Relaxed structures: In0.4375Ga0.5625As0.4375Sb0.5625/In0.125Al0.5Ga0.375As0.5Sb0.5 on InAs(001)

Each layer is strained to the substrate's lattice, and an alloy is one quasirandom cell.

Bulk In0.125Al0.5Ga0.375As0.5Sb0.5, strained in its (001) plane (8 Al, 8 As, 6 Ga, 2 In and 8 Sb atoms), relaxed in r2SCAN+rVV10:
32
Lattice="8.6069 0 0 0 8.6069 0 0 0 11.6115" pbc="T T T"
Ga 4.182 0.118 0.725
Ga 0.14 0.016 0.812
Ga 4.283 4.197 0.804
Al 0.016 4.273 0.931
As 6.431 4.174 2.132
As 2.192 0.031 2.239
Sb 6.436 0.102 2.156
As 2.175 4.276 2.21
Ga 2.23 6.431 3.52
Al 2.161 2.181 3.6
In 6.359 6.329 3.613
Ga 6.456 2.263 3.676
As 4.276 2.276 4.946
As 0.036 2.205 5.004
As 4.162 6.329 5.031
Sb 0.112 6.44 5.108
In 4.28 0.017 6.343
Al 0.02 0.163 6.432
Al 4.177 4.279 6.428
Al 0.126 4.173 6.538
As 2.19 4.241 7.938
Sb 6.423 4.277 7.929
Sb 2.098 0.038 8.044
Sb 6.503 0.035 8.009
Al 2.145 6.305 9.344
Al 2.259 2.28 9.462
Ga 6.475 6.437 9.46
Al 6.333 2.176 9.573
Sb 0.04 2.19 10.935
As 4.249 2.189 10.937
Sb 4.281 6.433 10.936
Sb 0.036 6.408 10.969

A superlattice of the two layers (10 Al, 24 As, 26 Ga, 12 In and 24 Sb atoms), relaxed in r2SCAN:
96
Lattice="8.6069 0 0 0 8.6069 0 0 0 35.7208" pbc="T T T"
Ga 4.278 4.244 0.607
Ga 4.288 0.083 0.729
In 8.596 4.187 0.665
Ga 8.6 0.126 0.764
As 2.156 0.15 2.107
As 6.425 0.05 2.143
Sb 2.245 4.181 2.23
Sb 6.33 4.297 2.263
In 2.197 6.59 3.622
Ga 6.38 6.616 3.614
Ga 2.126 2.032 3.717
Ga 6.458 2.026 3.697
As 8.6 2.068 5.011
Sb 8.497 6.497 5.153
Sb 4.289 2.082 5.29
Sb 4.382 6.521 5.366
In 8.558 4.137 6.649
In 0.047 0.127 6.803
Ga 4.347 4.271 6.813
Ga 4.234 0.032 6.94
As 2.211 0.053 8.335
Sb 2.191 4.291 8.33
Sb 6.38 0.123 8.438
Sb 6.415 4.162 8.469
In 2.198 2.064 10.047
In 6.514 6.482 10.035
In 2.115 6.585 9.951
Ga 6.413 2.098 10.138
As 8.515 2.026 11.463
As 4.401 2.098 11.61
As 0.026 6.63 11.563
Sb 4.296 6.476 11.725
In 8.576 4.303 12.832
Ga 8.572 0.06 13.023
Ga 4.351 4.139 13.022
Ga 4.344 0.132 13.165
As 2.112 0.15 14.399
As 6.5 0.047 14.537
Sb 2.189 4.17 14.466
Sb 6.435 4.29 14.618
In 2.167 6.57 15.883
Ga 2.032 2.046 15.995
Ga 6.451 6.601 15.988
Ga 6.579 2.035 16.069
Sb 4.268 2.088 17.445
As 0.043 2.102 17.503
Sb 4.361 6.502 17.601
Sb 8.559 6.479 17.565
Ga 0.102 0.103 19.007
Al 0.02 4.163 18.958
Ga 4.295 4.229 19.003
Ga 4.2 0.059 19.092
As 6.48 4.142 20.298
As 2.138 4.263 20.361
As 2.142 0.035 20.484
Sb 6.467 0.116 20.457
Ga 2.176 6.413 21.738
Al 2.152 2.196 21.824
In 6.414 6.288 21.826
Ga 6.469 2.287 21.931
As 4.27 2.287 23.186
As 4.169 6.314 23.212
As 0.047 2.217 23.269
Sb 0.114 6.427 23.394
In 4.281 0.002 24.577
Al 0.023 0.168 24.701
Al 4.177 4.29 24.669
Al 0.132 4.167 24.818
As 2.2 4.242 26.201
Sb 6.421 4.276 26.195
Sb 2.107 0.036 26.316
Sb 6.499 0.035 26.285
Al 2.146 6.292 27.621
Al 2.263 2.293 27.742
Ga 6.48 6.428 27.748
Al 6.339 2.187 27.859
As 4.249 2.214 29.222
Sb 4.275 6.412 29.22
Sb 0.051 2.214 29.25
Sb 0.047 6.38 29.271
Ga 4.175 0.118 30.576
Ga 0.168 0.006 30.7
Ga 4.289 4.198 30.759
Al 0.023 4.278 30.921
Sb 6.424 0.089 31.974
As 2.226 0.03 32.132
As 6.417 4.179 32.141
As 2.201 4.28 32.23
Ga 2.288 6.492 33.514
Al 2.179 2.12 33.569
Ga 6.429 2.163 33.585
In 6.291 6.41 33.551
As 8.601 2.04 34.878
As 4.308 2.136 34.953
Sb 0.085 6.57 34.966
As 4.185 6.48 35.122
